Relaxed structures from a DFT study of interstitial H in amorphous InGaZnO4 (cooled at 270 K/ps)

They can include metastable forms and reference structures, such as a clean host or a free molecule. Learned potentials proposed many of the starting structures, and made any amorphous part.

A periodic cell (24 Ga, 1 H, 24 In, 96 O and 24 Zn atoms, charge -1), relaxed in r2SCAN:
169
Lattice="13.0541 0 0 0 13.0541 0 0 0 13.0541" pbc="T T T"
O 9.81 2.092 0.297
O 4.328 11.83 0.28
In 4.682 6.829 0.417
O 9.955 11.867 0.383
O 7.17 10.338 0.614
O 9.528 8.243 0.764
Zn 3.692 3.433 0.988
Zn 6.747 4.584 0.974
In 2.512 12.661 1.048
O 0.305 12.226 1.066
Ga 11.356 2.734 1.238
O 4.732 9.233 1.245
O 2.164 10.061 1.181
Zn 9.441 0.415 1.335
O 0.076 2.208 1.325
O 8.899 4.895 1.299
In 9.106 10.207 1.307
Ga 0.398 10.231 1.615
O 3.097 1.601 1.704
Zn 6.585 1.71 1.727
O 6.288 6.314 1.68
Zn 12.214 7.101 1.819
O 0.38 5.399 1.94
Zn 9.328 6.716 1.931
In 5.567 11.087 1.908
O 3.084 7.054 1.973
O 5.671 3.36 2.07
Ga 3.162 8.888 2.201
O 5.732 0.128 2.533
O 12.976 8.673 2.52
O 11.005 0.584 2.596
O 2.821 4.281 2.636
O 8.262 1.225 2.655
Ga 12.615 12.87 2.667
Ga 1.974 5.902 2.815
In 1.618 2.49 2.911
O 10.963 3.335 2.947
O 3.19 12.091 2.939
Zn 9.163 4.254 3.087
O 10.952 6.372 3.107
O 10.011 10.082 3.139
Zn 4.084 0.714 3.438
O 0.037 11.149 3.357
Ga 6.586 6.426 3.457
Zn 4.532 3.882 3.614
O 6.879 10.933 3.587
O 8.384 6.1 3.687
O 0.721 0.681 3.83
In 12.373 4.804 3.788
O 3.337 9.066 3.961
In 9.917 1.581 4.124
O 6.282 8.088 4.136
In 11.92 9.41 4.136
In 7.058 0.009 4.179
Zn 1.76 12.045 4.184
O 3.563 2.32 4.405
O 5.153 5.613 4.352
O 1.018 6.305 4.366
O 0.647 3.329 4.624
Ga 9.403 10.898 4.659
O 9.046 12.688 4.708
O 9.019 3.381 4.781
Ga 6.675 9.686 4.939
In 9.939 6.492 5.11
In 4.458 7.641 5.131
Zn 12.958 1.671 5.445
O 5.239 12.779 5.426
O 6.891 1.836 5.499
O 10.837 8.292 5.517
Zn 2.329 9.722 5.453
O 11.412 5.1 5.61
O 0.434 9.11 5.648
O 11.072 10.928 5.566
O 8.282 9.96 5.782
O 11.123 1.451 5.926
Ga 1.167 7.35 5.87
O 2.427 11.561 5.918
O 5.2 9.629 6.044
In 2.512 2.913 6.183
Ga 7.867 3.257 6.18
O 3.184 4.88 6.34
Zn 5.03 4.989 6.353
O 2.823 8.011 6.352
Ga 5.536 1.167 6.522
Zn 4.392 11.401 6.495
Zn 10.703 12.572 6.468
O 1.244 1.344 6.799
O 6.802 4.588 6.753
O 8.925 6.948 6.872
Zn 9.491 8.809 6.856
Zn 12.37 10.187 6.901
O 5.335 6.91 7.054
Zn 1.288 12.563 7.226
O 4.228 2.211 7.255
In 12.488 4.789 7.281
O 9.253 0.35 7.388
O 0.727 6.507 7.446
O 12.319 12.121 7.624
Ga 10.323 1.866 7.748
O 8.896 3.11 7.786
In 7.236 6.42 7.846
O 1.227 3.791 7.879
Zn 2.452 5.449 8.032
In 4.865 8.718 8.078
O 6.152 0.639 8.206
O 11.652 3.102 8.271
O 4.677 10.815 8.348
Zn 7.885 12.945 8.517
O 12.611 9.249 8.583
O 9.671 9.719 8.613
O 1.938 11.596 8.704
O 6.899 8.405 8.777
Ga 1.036 2.462 9.141
Zn 12.886 7.278 9.087
In 4.654 1.686 9.235
O 11.842 5.691 9.151
O 3.183 8.379 9.214
Ga 12.103 12.851 9.331
O 10.674 0.95 9.459
Ga 8.475 3.669 9.498
In 1.677 9.733 9.496
Ga 8.028 9.656 9.483
O 7.533 5.223 9.56
Ga 11.186 9.818 9.643
O 7.362 11.398 9.557
O 0.59 0.728 9.666
O 3.127 5.483 9.789
Ga 5.511 11.383 9.836
O 2.737 2.254 9.926
Ga 11.667 4.061 9.922
O 8.076 2.039 10.409
O 11.72 11.397 10.437
In 2.329 12.69 10.425
O 4.563 12.902 10.466
O 0.801 8.086 10.623
O 5.279 3.009 10.664
O 0.099 3.28 10.654
O 10.018 3.748 10.711
Zn 2.732 7.127 10.673
O 11.087 8.589 11.014
In 3.413 4.005 11.173
In 10.103 1.633 11.329
Zn 7.309 6.035 11.321
O 8.374 9.156 11.268
O 5.439 10.153 11.253
O 2.149 10.76 11.274
Ga 6.782 2.639 11.627
H 1.358 5.879 11.646
O 9.263 6.211 11.766
O 11.936 0.803 12.015
Ga 9.651 7.947 11.992
Ga 12.69 8.404 12.017
O 6.315 7.428 12.163
Ga 6.735 9.218 12.226
Zn 5.118 0.14 12.328
O 2.142 0.502 12.265
In 0.67 1.94 12.318
O 7.582 4.172 12.273
O 3.334 7.866 12.291
In 3.612 9.911 12.45
In 11.868 11.863 12.536
Ga 9.601 4.587 12.622
O 2.005 3.55 12.718
O 4.525 4.783 12.849
O 6.438 1.335 12.85
In 0.342 5.107 12.855
O 11.45 4.169 13.03
O 12.232 6.956 12.98
O 12.507 9.932 13.046

A periodic cell (24 Ga, 1 H, 24 In, 96 O and 24 Zn atoms, charge -1), relaxed in HSE06:
169
Lattice="13.0541 0 0 0 13.0541 0 0 0 13.0541" pbc="T T T"
O 9.844 2.067 0.289
O 4.319 11.84 0.299
In 4.684 6.835 0.415
O 9.976 11.851 0.392
O 7.182 10.339 0.629
O 9.526 8.254 0.771
Zn 3.671 3.457 0.979
Zn 6.742 4.595 0.981
In 2.492 12.659 1.046
O 0.292 12.225 1.072
Ga 11.34 2.774 1.236
O 4.732 9.253 1.245
O 2.163 10.055 1.189
Zn 9.469 0.413 1.343
O 0.055 2.251 1.31
O 8.883 4.898 1.302
In 9.115 10.21 1.311
Ga 0.398 10.236 1.615
O 3.057 1.614 1.677
Zn 6.595 1.704 1.729
O 6.266 6.317 1.695
Zn 12.206 7.114 1.822
O 0.37 5.413 1.919
Zn 9.312 6.717 1.935
In 5.576 11.093 1.903
O 3.072 7.062 1.955
O 5.667 3.355 2.058
Ga 3.17 8.889 2.199
O 5.729 0.128 2.546
O 12.935 8.698 2.518
O 10.998 0.566 2.635
O 2.808 4.287 2.622
O 8.259 1.204 2.656
Ga 12.602 12.85 2.675
Ga 1.963 5.905 2.791
In 1.596 2.506 2.894
O 10.947 3.341 2.946
O 3.164 12.127 2.93
Zn 9.168 4.265 3.102
O 10.938 6.363 3.1
O 9.995 10.116 3.144
Zn 4.064 0.765 3.355
O 0.04 11.149 3.363
Ga 6.581 6.435 3.465
Zn 4.523 3.897 3.597
O 6.85 10.935 3.585
O 8.377 6.102 3.698
O 0.715 0.695 3.784
In 12.358 4.814 3.775
O 3.362 9.075 3.95
In 9.891 1.564 4.13
O 6.289 8.092 4.147
In 11.904 9.434 4.134
In 7.038 0 4.193
Zn 1.768 12.098 4.209
O 1.011 6.297 4.339
O 3.564 2.331 4.384
O 5.143 5.629 4.356
O 0.612 3.341 4.568
Ga 9.398 10.912 4.675
O 9.016 12.693 4.725
O 9.003 3.356 4.782
Ga 6.667 9.698 4.938
In 9.941 6.507 5.107
In 4.471 7.666 5.136
Zn 12.941 1.69 5.395
Zn 2.298 9.688 5.422
O 6.875 1.83 5.523
O 10.796 8.318 5.482
O 5.319 12.721 5.502
O 11.425 5.137 5.603
O 0.411 9.075 5.639
O 11.07 10.932 5.572
O 8.268 9.972 5.779
O 11.113 1.45 5.921
Ga 1.155 7.319 5.852
O 2.418 11.518 5.919
O 5.203 9.609 6.056
In 2.551 2.838 6.193
Ga 7.855 3.25 6.182
Zn 5.038 5.021 6.345
O 2.809 7.97 6.307
O 3.207 4.784 6.388
Zn 4.369 11.37 6.501
Zn 10.741 12.578 6.483
Ga 5.58 1.111 6.582
O 1.274 1.281 6.645
O 6.811 4.597 6.744
O 8.924 6.947 6.864
Zn 9.466 8.813 6.851
Zn 12.379 10.178 6.898
O 5.354 6.921 7.059
Zn 1.301 12.559 7.249
O 4.204 2.079 7.287
In 12.477 4.779 7.275
O 9.29 0.318 7.428
O 0.731 6.472 7.429
O 12.338 12.107 7.64
Ga 10.312 1.865 7.745
O 8.861 3.077 7.794
In 7.25 6.41 7.839
O 1.193 3.727 7.875
Zn 2.426 5.386 8.037
In 4.909 8.722 8.088
O 6.2 0.671 8.278
O 11.588 3.147 8.253
O 4.719 10.804 8.359
O 12.622 9.249 8.587
O 9.678 9.708 8.623
Zn 7.913 12.935 8.556
O 1.969 11.582 8.717
O 6.92 8.393 8.791
O 11.858 5.695 9.142
Zn 12.908 7.276 9.076
Ga 1.057 2.494 9.223
O 3.204 8.396 9.179
In 4.661 1.683 9.27
Ga 12.121 12.865 9.337
O 10.711 0.98 9.464
Ga 8.476 3.664 9.502
Ga 8.042 9.648 9.499
In 1.699 9.728 9.499
O 0.639 0.723 9.594
O 7.542 5.222 9.551
Ga 11.199 9.825 9.64
O 7.372 11.383 9.582
O 3.096 5.479 9.8
Ga 11.653 4.074 9.906
Ga 5.523 11.38 9.852
O 2.759 2.295 9.964
O 8.105 2.047 10.438
O 11.726 11.406 10.431
In 2.329 12.667 10.436
O 4.554 12.896 10.474
Zn 2.782 7.156 10.644
O 0.818 8.093 10.617
O 5.294 3.011 10.677
O 0.05 3.25 10.666
O 10.017 3.765 10.711
O 11.095 8.609 11.021
In 3.429 4.022 11.181
In 10.146 1.659 11.327
Zn 7.313 6.048 11.309
O 8.377 9.155 11.281
O 5.447 10.169 11.282
O 2.18 10.744 11.271
Ga 6.8 2.638 11.636
H 1.221 5.824 11.552
O 9.258 6.235 11.768
O 11.969 0.788 11.981
Ga 9.667 7.962 12.002
Ga 12.704 8.414 12.007
O 6.319 7.436 12.175
Ga 6.742 9.223 12.24
Zn 5.126 0.131 12.333
O 2.101 0.478 12.261
In 0.676 1.949 12.348
O 7.582 4.181 12.274
O 3.357 7.872 12.281
In 3.62 9.913 12.466
In 11.87 11.863 12.53
Ga 9.58 4.617 12.62
O 1.999 3.567 12.7
O 6.44 1.335 12.849
O 4.517 4.804 12.844
In 0.304 5.125 12.851
O 11.418 4.199 13.033
O 12.227 6.988 12.982
O 12.544 9.948 13.025

A periodic cell (24 Ga, 24 In, 96 O and 24 Zn atoms), relaxed in r2SCAN:
168
Lattice="13.0541 0 0 0 13.0541 0 0 0 13.0541" pbc="T T T"
O 11.339 4.1 0.012
O 9.752 2.013 0.258
O 4.338 11.808 0.285
In 4.704 6.811 0.428
O 9.999 11.793 0.394
O 7.218 10.276 0.603
O 9.655 8.181 0.732
Zn 3.808 3.428 1.017
Zn 6.798 4.562 0.995
O 0.336 12.203 1.024
In 2.55 12.702 1.047
O 0.11 2.383 1.219
O 4.762 9.205 1.228
O 2.2 10.036 1.181
Zn 9.402 0.339 1.288
Ga 11.305 2.588 1.252
O 8.868 4.864 1.299
In 9.154 10.124 1.295
O 3.097 1.662 1.601
Ga 0.433 10.197 1.588
Zn 6.569 1.666 1.726
O 6.301 6.292 1.677
Zn 12.291 7.062 1.794
Zn 9.37 6.672 1.916
In 5.627 11.05 1.878
O 0.411 5.36 2.026
O 3.111 7.032 1.986
O 5.709 3.343 2.08
Ga 3.195 8.866 2.2
O 11.06 0.678 2.441
O 5.728 0.084 2.539
O 13.005 8.647 2.499
O 8.268 1.171 2.627
O 2.869 4.271 2.629
Ga 12.605 12.825 2.614
In 1.665 2.477 2.893
O 10.951 3.306 2.939
Ga 2.024 5.883 2.865
O 3.138 12.122 2.944
Zn 9.158 4.228 3.084
O 10.991 6.363 3.072
O 10.032 10.015 3.137
O 0.012 11.127 3.319
Ga 6.608 6.404 3.454
Zn 4.134 0.596 3.606
Zn 4.562 3.85 3.633
O 6.919 10.909 3.576
O 8.41 6.084 3.674
O 0.692 0.678 3.756
In 12.372 4.759 3.79
O 3.386 9.068 3.954
In 9.94 1.561 4.082
O 6.309 8.067 4.13
In 11.943 9.361 4.123
Zn 1.708 12.042 4.184
In 7.103 13.033 4.159
O 3.564 2.283 4.38
O 5.173 5.593 4.35
O 1.051 6.284 4.392
O 0.674 3.304 4.603
Ga 9.438 10.856 4.649
O 9.11 12.656 4.647
O 9.008 3.336 4.758
Ga 6.714 9.662 4.928
In 9.957 6.478 5.092
In 4.484 7.629 5.125
Zn 12.964 1.651 5.405
Zn 2.349 9.706 5.43
O 5.212 12.776 5.376
O 6.906 1.782 5.491
O 10.876 8.258 5.525
O 11.399 5.057 5.593
O 0.458 9.095 5.636
O 11.105 10.894 5.554
O 8.314 9.94 5.784
O 11.132 1.419 5.887
Ga 1.194 7.34 5.877
O 2.432 11.546 5.893
O 5.234 9.626 6.026
In 2.519 2.877 6.173
Ga 7.871 3.218 6.163
Zn 5.046 4.976 6.35
O 2.85 8.005 6.347
O 3.205 4.838 6.357
Zn 10.729 12.543 6.448
Ga 5.552 1.128 6.521
Zn 4.393 11.385 6.47
O 1.257 1.295 6.729
O 6.815 4.556 6.739
O 8.947 6.925 6.856
Zn 9.522 8.779 6.857
Zn 12.391 10.157 6.898
O 5.363 6.896 7.045
O 4.225 2.154 7.245
Zn 1.3 12.537 7.213
In 12.489 4.76 7.256
O 9.265 0.311 7.358
O 0.74 6.473 7.432
O 12.338 12.093 7.617
Ga 10.328 1.83 7.719
O 8.892 3.063 7.768
In 7.263 6.391 7.827
O 1.221 3.748 7.857
Zn 2.441 5.408 8.025
In 4.936 8.732 8.042
O 6.159 0.596 8.199
O 11.644 3.074 8.241
O 4.712 10.824 8.321
Zn 7.908 12.934 8.518
O 12.661 9.215 8.587
O 9.721 9.675 8.623
O 1.945 11.569 8.693
O 6.945 8.389 8.762
O 11.83 5.669 9.118
Zn 12.916 7.228 9.07
In 4.65 1.649 9.225
Ga 1.036 2.471 9.163
O 3.265 8.406 9.186
Ga 12.124 12.822 9.318
O 10.686 0.91 9.438
Ga 8.453 3.623 9.472
O 7.527 5.188 9.542
Ga 8.066 9.644 9.469
In 1.7 9.691 9.462
O 7.391 11.379 9.559
O 0.605 0.724 9.678
Ga 11.233 9.762 9.656
O 2.952 5.471 9.839
Ga 5.536 11.368 9.823
O 2.745 2.283 9.934
Ga 11.62 4.043 9.88
O 8.065 1.988 10.384
O 11.756 11.357 10.428
In 2.333 12.635 10.42
O 4.56 12.876 10.456
O 5.305 2.993 10.626
O 0.05 3.283 10.645
Zn 2.881 7.176 10.626
O 0.885 7.978 10.588
O 9.992 3.708 10.684
O 11.161 8.504 11.021
In 3.47 3.992 11.146
O 5.45 10.14 11.248
In 10.107 1.593 11.302
Zn 7.314 6.01 11.294
O 8.404 9.129 11.256
O 2.146 10.707 11.262
Ga 6.793 2.599 11.614
O 9.268 6.176 11.755
O 11.938 0.769 12.028
Ga 9.665 7.911 11.951
Ga 12.796 8.336 11.986
O 6.318 7.399 12.138
O 2.179 0.512 12.236
Ga 6.748 9.188 12.2
Zn 5.11 0.116 12.313
In 0.677 1.909 12.251
O 7.577 4.141 12.257
O 3.333 7.831 12.308
In 3.62 9.892 12.455
In 11.895 11.809 12.516
O 1.905 3.719 12.587
Ga 9.544 4.534 12.61
O 6.417 1.316 12.847
O 4.53 4.753 12.836
O 12.599 6.812 12.94
In 0.246 4.847 13.047
O 12.561 9.858 13.014

A periodic cell (24 Ga, 1 H, 24 In, 96 O and 24 Zn atoms, charge +1), relaxed in r2SCAN:
169
Lattice="13.0541 0 0 0 13.0541 0 0 0 13.0541" pbc="T T T"
O 12.55 9.838 0
O 11.222 4.241 0.221
O 9.726 1.999 0.283
O 4.359 11.829 0.274
In 4.713 6.835 0.428
O 9.996 11.78 0.464
O 7.215 10.292 0.622
O 9.644 8.181 0.763
Zn 3.768 3.434 1.021
Zn 6.714 4.588 0.96
In 2.535 12.653 1.022
O 0.051 2.454 1.12
O 0.326 12.199 1.058
Ga 11.241 2.638 1.248
O 2.196 10.038 1.184
O 4.761 9.227 1.256
Zn 9.43 0.333 1.352
O 8.773 4.861 1.359
In 9.133 10.117 1.352
Ga 0.434 10.157 1.613
Zn 6.658 1.671 1.685
O 6.282 6.312 1.706
O 3.092 1.6 1.761
Zn 12.331 7.014 1.809
Zn 9.379 6.653 1.939
In 5.622 11.076 1.902
O 5.692 3.302 2.024
O 3.125 7.023 1.989
O 0.464 5.294 2.114
Ga 3.189 8.864 2.202
O 5.788 0.104 2.498
O 11.075 0.653 2.52
O 13.03 8.603 2.55
O 8.308 1.219 2.676
In 1.493 2.509 2.72
O 2.898 4.187 2.732
Ga 12.598 12.777 2.668
Ga 2.098 5.845 2.888
O 3.215 12.085 2.909
O 10.956 3.269 2.985
Zn 9.106 4.205 3.114
O 11.021 6.339 3.1
O 10.061 10.026 3.175
O 0.059 11.1 3.35
Zn 4.131 0.691 3.411
Ga 6.631 6.444 3.465
Zn 4.685 3.822 3.611
O 6.962 10.941 3.585
O 8.426 6.111 3.715
O 0.713 0.679 3.78
In 12.34 4.695 3.788
O 3.336 9.074 3.964
O 6.327 8.109 4.136
In 11.956 9.37 4.149
Zn 1.79 12.032 4.133
In 7.099 0.021 4.181
In 9.958 1.57 4.15
O 5.182 5.612 4.354
O 3.976 2.258 4.61
O 0.772 3.252 4.622
O 1.465 6.21 4.602
Ga 9.455 10.888 4.669
O 9.113 12.682 4.696
O 9.098 3.392 4.829
Ga 6.752 9.703 4.94
In 9.991 6.479 5.117
In 4.506 7.725 5.12
O 5.209 12.847 5.334
Zn 13.005 1.609 5.42
O 6.935 1.877 5.447
Zn 2.399 9.793 5.472
O 11.506 5.1 5.614
H 2.637 5.459 5.57
O 10.929 8.258 5.575
O 11.124 10.933 5.583
O 0.491 9.149 5.67
O 8.348 9.955 5.806
O 2.45 11.638 5.9
O 11.198 1.451 5.96
In 2.535 2.903 6.049
Ga 1.244 7.455 5.958
O 5.265 9.693 6.031
Ga 7.931 3.241 6.216
Ga 5.372 1.392 6.271
O 3.161 4.973 6.272
Zn 5.115 5.027 6.29
O 2.916 8.122 6.43
Zn 4.508 11.498 6.506
Zn 10.68 12.564 6.507
O 6.837 4.551 6.804
O 1.287 1.315 6.922
O 8.96 6.927 6.866
Zn 9.533 8.779 6.878
Zn 12.325 10.142 6.936
O 5.351 6.904 7.027
O 4.255 2.516 7.24
Zn 1.218 12.424 7.177
O 9.236 0.422 7.348
In 12.508 4.775 7.32
O 0.782 6.513 7.475
O 12.309 12.145 7.667
Ga 10.388 1.864 7.797
O 9.034 3.181 7.792
O 1.309 3.786 7.763
In 7.263 6.431 7.842
O 6.028 0.656 7.956
In 4.874 8.748 8.03
Zn 2.386 5.446 8.117
O 4.602 10.839 8.338
Zn 7.76 12.989 8.337
O 11.844 3.019 8.386
O 12.648 9.239 8.617
O 9.722 9.681 8.641
Ga 1.156 2.174 8.676
O 6.909 8.427 8.739
O 1.818 11.655 8.78
In 4.7 1.69 9.14
O 11.833 5.687 9.121
Zn 12.897 7.27 9.107
O 3.239 8.421 9.229
Ga 8.043 9.682 9.443
O 7.344 11.414 9.433
Ga 12.102 12.828 9.399
O 10.645 0.9 9.467
Ga 8.5 3.698 9.492
In 1.709 9.751 9.536
O 7.534 5.238 9.553
Ga 11.217 9.758 9.703
O 0.494 0.861 9.829
O 2.719 2.12 9.77
Ga 5.512 11.366 9.805
O 3.008 5.46 9.873
Ga 11.681 4.091 9.986
O 8.036 2.055 10.342
In 2.401 12.743 10.429
O 4.627 12.918 10.432
O 11.742 11.349 10.479
O 5.25 2.976 10.638
O 0.885 8.013 10.617
O 10.011 3.731 10.717
Zn 2.867 7.181 10.658
O 13.023 3.66 11.114
O 11.164 8.482 11.056
In 3.457 3.956 11.181
O 8.405 9.172 11.239
O 5.472 10.165 11.244
In 10.041 1.604 11.315
Zn 7.295 6.046 11.299
O 2.214 10.799 11.289
Ga 6.776 2.634 11.593
O 9.241 6.207 11.784
O 11.874 0.756 12.044
Ga 9.64 7.941 11.973
Ga 12.797 8.307 12.034
In 0.631 1.887 12.092
O 7.562 4.17 12.248
O 6.323 7.439 12.155
Ga 6.765 9.223 12.205
Zn 5.188 0.097 12.298
O 2.188 0.566 12.268
O 3.333 7.857 12.326
In 3.652 9.91 12.463
In 11.873 11.801 12.567
O 2.05 3.612 12.713
Ga 9.489 4.58 12.664
O 6.478 1.323 12.815
O 4.583 4.775 12.85
In 0.226 4.743 13.015
O 12.711 6.774 12.989

A periodic cell (24 Ga, 1 H, 24 In, 96 O and 24 Zn atoms, charge +1), relaxed in HSE06:
169
Lattice="13.0541 0 0 0 13.0541 0 0 0 13.0541" pbc="T T T"
O 11.213 4.257 0.238
O 9.776 1.986 0.284
O 4.344 11.842 0.281
In 4.697 6.825 0.408
O 10.017 11.774 0.459
O 7.23 10.293 0.627
O 9.639 8.189 0.768
Zn 3.728 3.444 0.952
Zn 6.694 4.585 0.953
In 2.519 12.658 1.016
O 0.318 12.202 1.066
O 0.078 2.497 1.161
O 2.189 10.044 1.191
Ga 11.266 2.653 1.255
O 4.762 9.266 1.257
In 9.149 10.124 1.338
Zn 9.46 0.337 1.353
O 8.748 4.868 1.36
Ga 0.428 10.164 1.611
O 3.071 1.605 1.666
Zn 6.644 1.665 1.677
O 6.247 6.306 1.699
Zn 12.295 7.025 1.807
Zn 9.343 6.661 1.945
In 5.636 11.091 1.88
O 5.677 3.296 2.013
O 3.108 7.055 1.951
O 0.426 5.354 2.136
Ga 3.2 8.881 2.196
O 5.773 0.108 2.517
O 12.967 8.629 2.537
O 11.072 0.641 2.554
O 2.868 4.25 2.606
O 8.296 1.194 2.672
Ga 12.604 12.786 2.677
In 1.599 2.504 2.814
Ga 2.08 5.888 2.863
O 3.184 12.119 2.903
O 10.918 3.257 2.981
Zn 9.098 4.223 3.119
O 10.981 6.315 3.092
O 10.044 10.065 3.168
Zn 4.112 0.721 3.364
O 0.057 11.106 3.352
Zn 4.6 3.861 3.541
Ga 6.606 6.452 3.452
O 6.934 10.95 3.575
O 8.398 6.119 3.725
O 0.706 0.687 3.793
In 12.299 4.662 3.759
O 3.316 9.068 3.959
In 9.934 1.559 4.15
O 6.296 8.112 4.119
In 11.935 9.395 4.144
Zn 1.781 12.058 4.141
In 7.093 0.014 4.172
O 5.164 5.614 4.336
O 3.619 2.319 4.38
O 0.714 3.282 4.609
O 1.607 6.221 4.618
Ga 9.446 10.898 4.676
O 9.088 12.687 4.717
O 9.084 3.379 4.824
Ga 6.738 9.702 4.916
In 9.989 6.494 5.104
In 4.489 7.747 5.118
Zn 12.991 1.639 5.414
O 5.276 12.832 5.404
O 6.963 1.859 5.501
O 10.884 8.285 5.539
Zn 2.355 9.777 5.453
O 11.525 5.142 5.596
H 2.699 5.402 5.589
O 11.113 10.934 5.587
O 0.469 9.109 5.66
O 8.328 9.95 5.783
O 2.438 11.619 5.898
O 11.183 1.453 5.957
Ga 1.273 7.438 5.956
O 5.261 9.679 6.014
In 2.553 2.846 6.079
Ga 7.949 3.254 6.229
O 3.21 4.906 6.292
Zn 5.155 5.073 6.257
O 2.922 8.14 6.439
Ga 5.571 1.231 6.479
Zn 4.462 11.45 6.473
Zn 10.703 12.568 6.513
O 6.843 4.544 6.826
O 1.261 1.314 6.927
O 8.955 6.917 6.852
Zn 9.498 8.778 6.87
Zn 12.321 10.123 6.931
O 5.383 6.928 7.01
O 4.251 2.29 7.197
Zn 1.236 12.43 7.205
In 12.512 4.773 7.294
O 9.275 0.401 7.403
O 0.793 6.498 7.463
O 1.302 3.777 7.732
O 12.323 12.123 7.677
Ga 10.404 1.866 7.8
O 9.05 3.176 7.802
In 7.276 6.427 7.848
In 4.902 8.755 8.024
Zn 2.387 5.419 8.107
O 6.146 0.681 8.164
O 4.682 10.84 8.322
O 11.87 3.02 8.379
Zn 7.883 12.99 8.516
O 12.643 9.233 8.621
Ga 1.133 2.184 8.676
O 6.922 8.421 8.745
O 9.72 9.665 8.651
O 1.87 11.61 8.772
O 11.849 5.673 9.094
Zn 12.903 7.263 9.092
In 4.645 1.672 9.184
O 3.272 8.449 9.221
Ga 12.106 12.822 9.399
O 10.679 0.923 9.486
Ga 8.52 3.698 9.502
In 1.714 9.722 9.535
Ga 8.051 9.666 9.468
O 7.37 11.399 9.518
O 7.551 5.237 9.551
Ga 11.217 9.752 9.707
O 0.53 0.82 9.79
O 2.7 2.228 9.761
O 3.039 5.48 9.849
Ga 5.524 11.371 9.817
Ga 11.696 4.095 9.977
O 8.079 2.056 10.363
In 2.355 12.681 10.446
O 4.569 12.897 10.433
O 11.73 11.349 10.477
O 5.248 2.955 10.649
Zn 2.903 7.198 10.636
O 0.887 8.004 10.605
O 10.03 3.741 10.71
O 12.988 3.644 11.145
In 3.453 3.975 11.142
O 11.166 8.484 11.065
In 10.1 1.636 11.326
Zn 7.298 6.045 11.301
O 8.401 9.154 11.255
O 5.471 10.182 11.267
O 2.196 10.757 11.293
Ga 6.788 2.621 11.585
O 9.238 6.21 11.797
O 11.919 0.752 12.033
Ga 9.646 7.94 11.982
Ga 12.808 8.306 12.028
In 0.651 1.911 12.148
O 2.157 0.541 12.248
O 7.568 4.157 12.246
O 6.323 7.442 12.162
Ga 6.76 9.223 12.217
Zn 5.157 0.11 12.289
O 3.36 7.876 12.308
In 3.652 9.918 12.472
In 11.881 11.804 12.562
O 2.037 3.646 12.665
Ga 9.483 4.593 12.681
O 6.472 1.313 12.803
O 4.574 4.788 12.805
In 0.217 4.75 13.04
O 12.716 6.778 12.984
O 12.575 9.849 13.033
